Relaxed structures: NiRh on amorphous Al2O3

The learned potential PET-MAD made the oxide and the electrode by melting and quenching. DFT then relaxed the atoms toward forces of 0.1 eV/Å.

A periodic stack of oxide and electrode (Al58Ni50O87Rh49), relaxed in r2SCAN:
244
Lattice="10.5 0 0 0 10.5 0 0 0 27.7158" pbc="T T T"
O 7.713 2.985 0.061
O 8.681 5.58 0.075
O 7.966 0.242 0.252
Al 4.643 4.986 0.417
O 5.044 3.188 0.607
Al 7.427 6.811 0.623
O 5.644 6.379 0.678
O 2.917 5.145 0.903
O 4.308 0.538 1.044
O 3.539 8.324 1.058
Al 1.903 7.373 1.159
Al 2.684 9.973 1.221
Al 0.502 1.901 1.312
O 0.424 6.15 1.276
Al 6.643 3.051 1.484
O 6.823 8.381 1.549
O 1.333 3.326 1.773
Al 8.252 0.517 1.943
Al 5.107 7.889 1.87
O 1.24 8.925 1.887
O 1.869 0.922 1.961
O 6.716 1.404 2.308
O 8.118 6.489 2.325
O 9.586 1.66 2.351
Al 1.849 4.937 2.41
Al 5.132 0.631 2.604
O 6.496 4.332 2.592
O 9.024 9.596 2.587
Al 9.814 6.085 2.687
O 2.347 6.652 2.803
Al 7.992 8.217 2.914
Al 2.447 2.305 3.061
O 5.085 9.442 3.055
O 3.031 3.982 3.413
O 4.983 6.831 3.369
Al 0.26 9 3.396
O 4.05 1.562 3.638
O 0.346 5.008 3.627
Al 6.283 5.569 3.797
O 9.698 7.546 3.764
Al 10.086 1.369 4.031
O 1.161 2.119 4.317
Al 3.198 7.154 4.261
O 7.238 8.262 4.545
O 0.099 10.277 4.597
Al 5.636 9.062 4.721
O 1.642 8.288 4.766
O 8.562 1.16 4.871
Al 3.678 4.329 4.986
O 5.301 4.868 5.119
O 7.614 5.696 5.103
Al 0.823 5.146 5.324
O 5.793 0.201 5.37
Al 4.471 1.479 5.45
O 2.618 5.746 5.373
Al 8.623 7.181 5.388
O 4.094 8.377 5.355
O 2.917 0.53 5.947
O 3.297 2.883 5.899
Al 2.691 9.316 5.945
Al 7.207 1.406 6.03
O 5.885 2.565 5.955
O 10.27 6.346 6.025
Al 1.685 1.98 6.061
Al 9.42 10.459 6.12
Al 0.508 7.915 6.25
O 9.397 8.645 6.238
O 0.773 3.713 6.327
Al 6.654 4.295 6.279
O 8.2 3.209 6.609
O 0.082 1.312 6.805
O 8.019 0.329 7.163
O 1.65 8.755 7.227
Al 9.867 3.022 7.257
Ni 3.867 5.701 7.325
Ni 3.736 3.248 7.827
Ni 1.805 4.669 8.31
Ni 4.726 7.909 8.512
Ni 7.776 3.778 8.557
Rh 5.939 5.44 8.585
Ni 10.37 1.259 9.067
Ni 1.321 8.614 9.105
Rh 8.029 10.485 9.218
Rh 3.782 1.004 9.295
Ni 1.9 2.528 9.324
Rh 6.099 2.114 9.45
Rh 3.098 6.439 9.45
Rh 10.222 3.915 9.464
Rh 8.545 5.959 9.642
Rh 6.729 7.709 9.715
Rh 9.439 8.425 9.709
Ni 5.644 9.908 9.718
Rh 4.285 3.833 10.02
Rh 0.613 6.366 10.069
Ni 1.642 0.312 10.345
Ni 8.499 2.284 10.292
Rh 3.348 8.97 10.336
Ni 6.76 4.27 10.712
Ni 1.954 4.419 10.713
Ni 5.02 5.995 10.927
Rh 9.742 0.203 11.302
Ni 6.888 0.766 11.252
Ni 2.973 2.24 11.54
Ni 1.023 8.795 11.549
Ni 4.37 0.298 11.636
Rh 0.401 2.519 11.559
Rh 9.027 4.491 11.733
Ni 9.698 7.25 11.846
Rh 7.799 9.033 11.751
Ni 2.734 6.836 11.903
Rh 5.251 8.243 11.942
Rh 7.298 6.478 12.053
Rh 5.448 2.64 12.168
Ni 3.634 4.449 12.331
Ni 0.762 5.369 12.527
Ni 1.714 0.534 12.682
Rh 8.223 2.089 12.771
Rh 3.067 9.032 13.151
Rh 6.096 10.268 13.322
Rh 5.188 5.951 13.408
Ni 9.741 9.241 13.355
Rh 1.903 3.22 13.714
Rh 7.155 4.248 13.7
Ni 0.994 7.487 13.663
Rh 3.836 1.263 13.872
Ni 9.916 3.884 13.886
Rh 10.344 1.343 13.969
Rh 9.158 6.306 13.997
Rh 2.704 5.728 14.195
Ni 6.257 1.942 14.512
Ni 4.481 3.686 14.495
Rh 7.593 8.375 14.479
Ni 8.186 0.255 14.682
Rh 4.931 8.129 14.727
Rh 1.179 9.791 14.851
Ni 8.455 2.563 15.285
Ni 6.836 6.183 15.304
Ni 0.616 5.557 15.484
Ni 10.01 8.155 15.535
Ni 3.582 9.935 15.644
Ni 2.071 1.455 15.659
Ni 6.056 10.181 15.705
Ni 0.283 3.036 15.874
Rh 2.148 7.597 15.993
Ni 6.343 3.807 16.12
Rh 8.796 4.822 16.144
Rh 4.416 5.995 16.153
Ni 9.865 0.786 16.333
Rh 2.632 3.908 16.274
Rh 4.571 1.846 16.442
Ni 7.104 1.498 16.889
Ni 6.252 8.044 16.887
Ni 8.417 7.208 16.961
Rh 8.22 9.652 17.151
Rh 0.643 9.484 17.431
Rh 0.204 6.873 17.633
Rh 6.628 5.691 17.711
Rh 4.003 8.223 17.7
Rh 2.961 0.198 17.847
Rh 9.094 2.755 17.826
Ni 0.58 4.416 17.778
Rh 1.034 1.843 17.925
Rh 4.631 4.161 17.985
Rh 2.657 5.847 18.132
Rh 5.698 10.223 18.065
Ni 6.814 3.279 18.491
Ni 8.919 5.273 18.489
Ni 9.657 0.446 18.788
Ni 2.566 3.369 18.837
Ni 1.952 8.13 19.025
Rh 4.686 1.846 19.152
Ni 7.354 1.116 19.257
Ni 3.932 9.761 19.774
O 9.175 5.863 20.232
O 10.334 0.398 20.653
Al 10.091 7.109 21.023
O 1.148 8.088 21.011
O 7.682 1.559 21.182
Al 1.101 9.873 21.191
O 2.785 10.457 21.201
Al 8.894 4.545 21.307
Al 3.494 1.633 21.431
Al 9.378 1.522 21.538
O 10.05 3.204 21.534
O 7.222 4.236 21.621
O 4.86 2.837 21.668
Al 6.56 2.655 21.94
O 0.724 5.805 21.869
O 9.025 8.132 21.9
O 2.465 3.099 22.001
O 6.188 7.132 22.017
Al 1.008 4.028 22.198
Al 2.01 7.006 22.41
O 3.29 5.714 22.533
O 3.439 8.149 22.564
Al 3.974 4.069 22.651
Al 7.471 8.268 22.665
Al 7.093 5.719 22.836
O 8.881 5.421 22.893
Al 4.672 6.866 22.986
O 1.219 10.065 22.985
Al 3.032 9.79 23.118
O 3.9 0.836 23.191
O 6.9 9.769 23.212
O 9.301 0.975 23.272
O 5.529 5.019 23.309
O 6.493 2.001 23.668
Al 7.63 0.632 23.889
O 0.653 4.309 23.905
Al 10.239 5.901 23.946
O 1.025 7.239 24.029
Al 0.215 0.381 24.138
O 7.445 7.145 24.097
Al 4.811 1.818 24.32
O 4.119 3.422 24.353
O 4.832 6.809 24.826
O 2.981 9.202 24.883
O 0.909 1.795 25.004
Al 4.978 4.958 25.078
Al 0.184 3.422 25.326
Al 1.42 8.347 25.445
Al 6.457 7.226 25.547
O 7.926 0.416 25.623
O 9.572 5.698 25.556
O 0.45 9.871 25.572
O 8.998 3.062 25.709
O 6.6 5.214 25.91
O 4.657 1.073 25.957
Al 4.062 9.824 26.124
O 5.64 9.078 26.241
Al 1.308 0.851 26.493
Al 8.164 4.516 26.453
O 3.942 4.739 26.505
O 0.823 4.38 26.725
O 7.655 7.842 26.819
Al 7.278 9.608 26.774
Al 8.578 1.647 26.87
O 1.222 7.348 26.96
O 2.546 10.208 27.149
O 2.535 2.316 27.163
Al 2.433 4.088 27.242
Al 10.418 5.967 27.159
O 10.392 1.42 27.463
Al 4.185 1.815 27.536

A periodic stack of oxide and electrode (Al58Ni50O87Rh49), relaxed in r2SCAN:
244
Lattice="10.5 0 0 0 10.5 0 0 0 26.8366" pbc="T T T"
Al 5.715 7.818 0.021
O 7.235 8.909 0.054
Al 9.618 3.7 0.442
O 1.516 6.309 0.527
O 6.551 6.358 0.72
Al 10.388 6.729 0.721
O 8.734 2.239 1.107
O 0.921 3.595 1.115
O 4.061 2.025 1.236
O 3.703 4.937 1.171
O 6.209 3.768 1.256
Al 6.938 2.117 1.365
O 9.52 5.293 1.399
O 2.103 9.908 1.363
Al 4.518 0.229 1.526
O 6.277 0.467 1.618
Al 9.597 0.724 1.569
O 5.183 8.732 1.578
Al 7.04 9.39 1.797
Al 4.564 3.576 1.914
Al 2.414 5.881 1.922
O 10.395 8.046 1.945
O 0.503 1.405 2.319
Al 1.457 8.679 2.42
Al 6.704 6.282 2.488
O 8.644 10.003 2.479
O 2.748 7.521 2.649
O 7.464 7.862 2.722
Al 1 3.218 2.841
Al 2.034 0.681 2.927
Al 4.435 7.908 3.003
Al 9.265 5.056 3.147
O 3.777 0.194 3.19
O 7.119 2.205 3.208
O 5.128 6.301 3.211
Al 9.11 8.265 3.242
O 7.538 4.961 3.276
O 1.752 5.085 3.364
O 4.922 3.696 3.615
O 2.257 2.334 3.679
O 10.032 3.616 3.795
O 9.593 6.57 3.837
O 1.162 9.798 3.773
Al 6.714 3.671 4.223
O 5.027 8.836 4.337
Al 7.588 1.245 4.62
Al 4.513 5.074 4.691
O 9.352 0.893 4.886
Al 4.482 10.495 4.925
O 9.419 8.66 4.991
Al 2.079 5.747 5.113
Al 0 10.037 5.149
O 3.662 6.613 5.203
O 6.088 0.692 5.329
Al 9.686 2.64 5.314
Al 2.45 2.614 5.426
O 7.917 2.881 5.419
O 3.03 4.272 5.529
O 6.02 4.768 5.524
Al 9.707 6.932 5.564
O 3.298 1.119 5.816
Al 4.758 7.908 5.826
O 0.899 6.718 5.914
O 0.776 2.578 6.034
O 8.632 5.827 6.334
O 6.279 7.41 6.436
O 3.859 9.3 6.462
O 1.034 9.963 6.522
Al 6.89 5.798 6.637
Ni 6.193 1.624 7.122
Al 2.648 10.485 7.137
Ni 1.03 8.136 7.501
Ni 0.511 1.696 7.799
Ni 3.359 7.839 7.835
Rh 8.497 2.068 8.359
Rh 8.223 5.075 8.478
Rh 6.949 7.647 8.63
Rh 7.054 10.333 8.613
Ni 6.499 3.394 8.748
Ni 4.273 3.695 9.003
Rh 4.807 1.15 9.104
Rh 1.882 3.516 9.072
Rh 4.788 6.224 9.082
Rh 2.127 6.257 9.148
Ni 2.237 1 9.287
Ni 4.816 8.959 9.309
Ni 2.2 9.1 9.348
Rh 10.493 7.627 9.722
Rh 10.435 10.341 9.704
Rh 10.453 4.979 9.834
Ni 10.408 2.359 9.975
Rh 8.303 8.935 10.387
Ni 8.272 1.022 10.522
Ni 8.26 3.56 10.466
Ni 8.265 6.377 10.471
Rh 6.15 4.877 10.879
Ni 3.453 7.609 10.915
Rh 3.431 2.35 10.989
Ni 6.077 2.372 11.011
Rh 3.43 4.951 10.98
Ni 6.062 7.594 10.968
Ni 3.492 10.252 11.026
Rh 6.08 10.276 10.992
Ni 1.264 1.046 11.61
Ni 1.264 3.685 11.617
Ni 1.273 6.282 11.579
Rh 1.299 8.98 11.6
Ni 9.595 4.965 12.19
Rh 9.592 7.594 12.221
Ni 9.612 10.27 12.202
Rh 9.585 2.4 12.273
Rh 4.789 6.235 12.749
Rh 4.777 1.097 12.846
Ni 7.378 3.644 12.841
Ni 4.806 3.683 12.837
Rh 7.391 6.247 12.784
Rh 4.797 8.926 12.809
Ni 7.425 8.913 12.811
Rh 7.395 1.063 12.894
Rh 2.561 2.388 13.443
Ni 2.581 4.948 13.428
Rh 2.626 7.595 13.369
Ni 2.634 10.25 13.428
Ni 0.431 3.68 14.032
Rh 0.45 6.219 14.03
Rh 0.431 1.084 14.076
Rh 0.434 8.94 14.064
Rh 8.721 4.934 14.635
Ni 6.093 2.396 14.668
Ni 8.746 2.357 14.653
Ni 6.113 4.949 14.669
Rh 6.135 7.625 14.683
Rh 8.749 7.59 14.744
Ni 6.098 10.209 14.68
Rh 8.723 10.201 14.675
Rh 3.938 6.277 15.211
Rh 3.963 1.009 15.315
Rh 3.917 3.66 15.339
Ni 3.918 8.91 15.3
Ni 1.744 2.369 15.915
Ni 1.708 4.916 15.853
Rh 1.714 7.593 15.896
Rh 1.738 10.228 15.921
Rh 7.392 1.046 16.402
Ni 10.027 1.035 16.459
Rh 10.076 3.57 16.463
Rh 7.395 3.653 16.455
Ni 7.417 6.306 16.537
Ni 10.1 6.263 16.476
Ni 10.08 8.86 16.55
Rh 7.442 8.909 16.683
Ni 5.163 10.173 17.045
Rh 5.208 7.626 17.117
Rh 5.238 5.01 17.171
Rh 5.275 2.313 17.276
Rh 2.982 6.235 17.649
Rh 2.996 1.077 17.755
Ni 2.908 3.655 17.773
Rh 2.99 8.903 17.878
Ni 8.777 4.978 18.021
Ni 0.758 2.178 18.147
Ni 8.956 10.293 18.137
Ni 0.799 4.901 18.175
Ni 0.833 10.219 18.2
Ni 8.637 2.29 18.319
Rh 8.874 7.449 18.327
Ni 0.858 7.517 18.265
Ni 6.742 0.446 18.577
Ni 6.633 4.002 18.838
O 2.133 4.065 19.708
Al 2.467 5.835 19.936
O 3.356 8.847 20.087
Al 8.579 4.722 20.347
O 8.042 2.739 20.392
O 6.456 10.252 20.393
O 6.781 5.054 20.484
O 9.082 8.369 20.481
O 5.904 7.823 20.638
Al 4.885 9.361 20.683
O 10.195 3.863 20.816
O 1.312 7.107 20.787
Al 7.434 8.742 20.791
Al 6.906 1.456 20.976
O 0.494 1.572 21.055
Al 1.448 3.231 21.088
O 3.803 5.812 21.126
Al 5.55 6.126 21.069
Al 10.148 7.361 21.435
Al 9.418 2.243 21.472
Al 2.49 8.322 21.519
O 9.214 5.886 21.653
O 5.565 2.006 21.832
O 8.353 0.831 21.975
O 2.603 2.107 22.08
O 1.432 9.547 22.21
O 4.352 9.9 22.246
Al 1.429 0.805 22.31
O 1.554 4.647 22.364
Al 10.273 4.705 22.555
O 7.357 8.803 22.581
Al 4.188 2.385 22.754
Al 3.043 5.511 22.902
O 5.907 6.174 22.881
O 3.01 7.413 22.942
O 9.644 3.093 23.018
O 4.268 4.104 23.152
O 10.373 7.683 23.236
Al 8.1 10.254 23.329
Al 6.435 7.69 23.626
Al 5.798 4.649 23.818
Al 0.63 9.24 23.837
Al 4.969 10.267 23.809
O 0.615 0.603 23.883
O 7.075 3.46 23.97
O 6.631 0.282 24.128
O 9.71 5.21 24.204
O 4.297 1.396 24.299
Al 9.314 6.863 24.485
O 5.064 8.557 24.453
O 9.27 9.558 24.462
Al 8.934 3.571 24.587
O 2.915 5.833 24.7
Al 3.341 7.627 24.734
Al 6.929 1.877 24.816
O 7.622 7.194 24.756
O 8.649 1.695 24.932
O 2.013 8.956 25.12
Al 10.29 1.162 25.397
O 5.45 4.931 25.538
O 10.486 3.067 25.737
O 3.217 3.38 25.963
Al 4.312 1.875 26.137
Al 3.745 5.25 26.15
O 9.758 7.523 26.13
Al 8.818 9.058 26.116
O 1.517 1.174 26.215
O 8.27 4.235 26.205
O 6.101 2.032 26.321
O 4.162 7.159 26.342
Al 1.621 2.913 26.474
Al 2.332 10.141 26.458
O 4.046 0.071 26.57
Al 6.712 4.794 26.741
O 9.744 10.46 26.788

A periodic stack of oxide and electrode (Al58Ni50O87Rh49), relaxed in r2SCAN:
244
Lattice="10.5 0 0 0 10.5 0 0 0 27.1781" pbc="T T T"
Al 8.87 8.617 0.005
Al 0.597 0.432 0.14
O 6.405 3.448 0.197
O 9.138 4.589 0.315
O 3.79 4.159 0.446
O 4.243 1.295 0.537
Al 5.985 1.759 0.528
Al 3.075 5.789 0.537
O 6.389 5.922 0.513
Al 3.089 2.582 0.876
Al 3.775 10.054 0.86
O 1.371 6.084 0.955
O 1.993 9.915 0.978
Al 7.503 4.658 1.093
Al 1.315 8.097 1.082
Al 5.874 7.603 1.2
Al 10.329 5.336 1.436
O 10.034 8.272 1.426
O 4.176 6.798 1.576
O 10.459 1.161 1.743
O 5.182 9.418 1.76
O 6.439 1.365 2.171
O 9.046 6.182 2.334
O 2.622 2.465 2.571
O 0.488 4.152 2.557
O 6.88 7.665 2.647
O 8.312 9.811 2.616
Al 0.814 2.414 2.652
O 2.13 7.9 2.708
Al 6.543 10.111 2.737
O 7.541 4.104 2.754
Al 8.759 8.034 2.817
Al 3.472 6.726 3.231
Al 9.518 0.517 3.288
Al 6.826 2.614 3.423
O 2.937 5.076 3.531
Al 8.3 5.502 3.843
O 8.171 1.631 4.068
O 0.234 1.661 4.108
O 5.206 2.961 4.142
Al 3.349 3.281 4.077
Al 1.039 4.986 4.198
Al 1.315 8.455 4.151
O 10.421 9.532 4.206
O 6.206 9.577 4.348
Al 6.375 7.654 4.449
O 4.479 7.391 4.545
O 8.583 7.426 4.498
O 6.682 5.821 4.637
O 9.74 4.869 4.691
O 1.192 6.752 4.81
O 1.764 3.565 5.031
O 2.469 9.253 5.188
O 3.5 1.74 5.475
Al 0.84 2.193 5.664
Al 8.223 1.797 5.903
O 7.706 3.548 5.894
Al 3.694 8.186 5.942
Al 5.068 2.462 5.984
Al 6.304 9.899 6.102
Al 10.278 9.896 6.052
O 8.705 0.086 6.173
O 6.4 1.249 6.155
Al 6.664 4.945 6.181
O 6.808 8.155 6.237
Al 2.974 0.215 6.283
O 1.126 0.568 6.338
Al 8.456 7.499 6.322
O 5.091 4.201 6.442
Al 9.349 4.461 6.406
O 4.525 9.657 6.489
O 9.889 2.692 6.553
Al 1.015 6.843 6.632
O 10.181 8.152 6.652
O 8.144 5.821 6.841
O 0.303 5.326 7.049
O 2.631 7.368 7.083
Ni 6.405 1.006 8.177
Ni 4.468 4.412 8.23
Ni 0.096 2.527 8.486
Rh 2.135 0.842 8.659
Ni 4.32 2.101 8.67
Ni 2.224 8.561 8.738
Ni 10.288 8.048 8.913
Ni 0.375 5.069 8.964
Rh 8.174 9.728 9.02
Rh 4.327 10.105 9.112
Rh 8.522 1.837 9.361
Rh 2.838 5.801 9.392
Ni 8.13 7.037 9.368
Rh 6.069 8.371 9.424
Rh 6.321 3.21 9.45
Rh 2.185 3.32 9.471
Rh 0.076 10.439 9.599
Rh 5.84 5.877 9.837
Rh 8.3 4.626 9.877
Ni 3.853 7.828 10.344
Rh 6.291 0.737 10.515
Ni 4.291 3.888 10.573
Ni 3.477 1.437 10.756
Rh 10.41 3.428 10.837
Ni 9.941 6.123 10.845
Ni 2.453 9.79 10.801
Rh 1.431 7.464 10.937
Rh 9.482 8.584 11.125
Ni 8.954 0.543 11.414
Ni 7.208 9.227 11.383
Ni 7.721 2.702 11.514
Rh 1.106 1.252 11.652
Ni 7.82 6.696 11.716
Rh 3.54 5.767 11.913
Ni 2.363 3.447 11.999
Rh 5.557 7.591 12.021
Ni 4.616 10.173 12.106
Rh 5.288 2.318 12.206
Rh 6.148 4.856 12.26
Ni 8.861 4.634 12.477
Ni 0.842 9.417 12.521
Rh 0.901 5.325 12.567
Rh 3.054 8.241 12.859
Rh 9.673 2.286 13.084
Ni 9.925 7.358 13.141
Rh 7.119 0.454 13.236
Ni 3.093 1.611 13.21
Ni 7.598 8.32 13.549
Ni 9.362 9.911 13.737
Rh 7.131 3.01 13.925
Rh 4.195 3.859 14.037
Ni 7.924 5.997 14.137
Ni 2.661 6.027 14.18
Rh 5.138 6.35 14.197
Rh 5.341 9.124 14.247
Rh 0.929 0.809 14.302
Ni 5.103 1.332 14.48
Rh 1.497 3.555 14.485
Ni 3.082 10.14 14.453
Ni 1.128 8.496 14.689
Rh 9.337 3.992 14.96
Rh 0.317 6.007 15.023
Ni 8.639 1.457 15.239
Ni 9.153 7.902 15.368
Ni 6.45 4.67 15.501
Rh 3.486 7.948 15.633
Ni 6.784 7.483 15.69
Rh 7.236 10.018 15.809
Rh 2.901 1.759 15.925
Rh 10.057 10.032 16.18
Rh 0.257 2.153 16.435
Ni 4.675 10.467 16.384
Rh 6.357 2.075 16.472
Ni 4.345 3.717 16.512
Rh 2.467 5.624 16.569
Rh 2.068 9.764 16.744
Rh 8.363 5.867 16.761
Rh 4.992 6.163 16.873
Ni 8.467 3.218 17.082
Rh 0.67 7.525 17.11
Ni 0.014 4.692 17.248
Rh 5.539 8.457 17.622
Ni 8.657 0.845 17.719
Rh 8.317 8.557 17.694
Rh 2.135 3.421 17.844
Rh 6.396 4.312 17.964
Ni 4.331 1.89 18.071
Ni 3.09 7.604 18.166
Rh 6.316 0.23 18.326
Rh 1.753 1.062 18.458
Ni 0.018 9.499 18.563
Ni 3.815 10.08 18.577
Ni 3.945 4.878 18.651
Ni 10.039 2.667 18.758
Ni 1.473 5.779 18.824
Ni 7.072 6.637 18.783
Ni 9.672 6.739 18.811
Ni 8.629 4.665 18.997
Ni 7.312 2.361 19.165
O 3.392 8.678 19.99
Al 5.205 8.637 20.217
O 0.9 10.189 20.25
Al 6.281 4.512 20.518
O 4.578 5.02 20.466
O 6.439 7.39 20.491
O 10.404 2.387 20.622
O 1.74 5.052 20.648
O 6.335 2.779 20.809
Al 0.319 6.311 21.011
Al 2.059 9.146 21.041
Al 10.307 0.729 21.165
Al 0.829 3.633 21.366
Al 3.324 4.584 21.536
O 9.033 10.131 21.591
Al 7.595 6.886 21.679
O 9.377 7.16 21.681
O 1.547 7.539 21.655
O 2.365 3.116 22.039
O 5.072 9.13 21.96
O 6.861 0.578 22.228
O 7.042 5.257 22.15
O 0.012 4.874 22.344
Al 5.902 2.062 22.367
Al 9.277 8.715 22.568
O 2.322 10.089 22.56
O 4.712 3.55 22.78
O 7.596 8.164 22.94
Al 8.386 1.072 23.037
O 10.234 1.255 22.953
O 3.338 5.704 22.998
Al 6.537 9.546 22.983
O 4.459 1.098 23.103
Al 2.261 7.087 23.186
Al 4.002 9.818 23.225
Al 3.284 2.356 23.353
O 7.389 2.664 23.393
O 0.118 9.041 23.62
Al 7.266 4.385 23.708
Al 0.943 0.181 23.859
Al 10.421 5.299 24.032
Al 4.314 4.706 24.086
O 3.223 8.261 24.093
O 1.956 1.598 24.277
O 0.95 6.688 24.282
O 5.494 9.526 24.405
O 8.13 10.441 24.376
O 8.739 4.893 24.577
O 3.284 3.542 24.889
O 5.882 4.796 24.903
O 0.523 4.115 25.272
Al 0.494 8.31 25.251
Al 1.746 2.865 25.446
O 0.891 10.179 25.63
Al 3.422 7.866 25.778
Al 8.349 0.715 25.912
O 9.088 2.224 25.909
Al 9.372 3.862 25.91
O 9.566 7.672 25.964
O 3.971 6.184 26.15
Al 6.004 9.551 26.057
O 6.641 0.65 26.531
O 1.848 7.904 26.521
O 4.352 9.087 26.631
Al 5.366 4.85 26.67
O 1.653 2.162 27.077
O 7.02 8.491 27.113
O 9.303 10.308 27.052
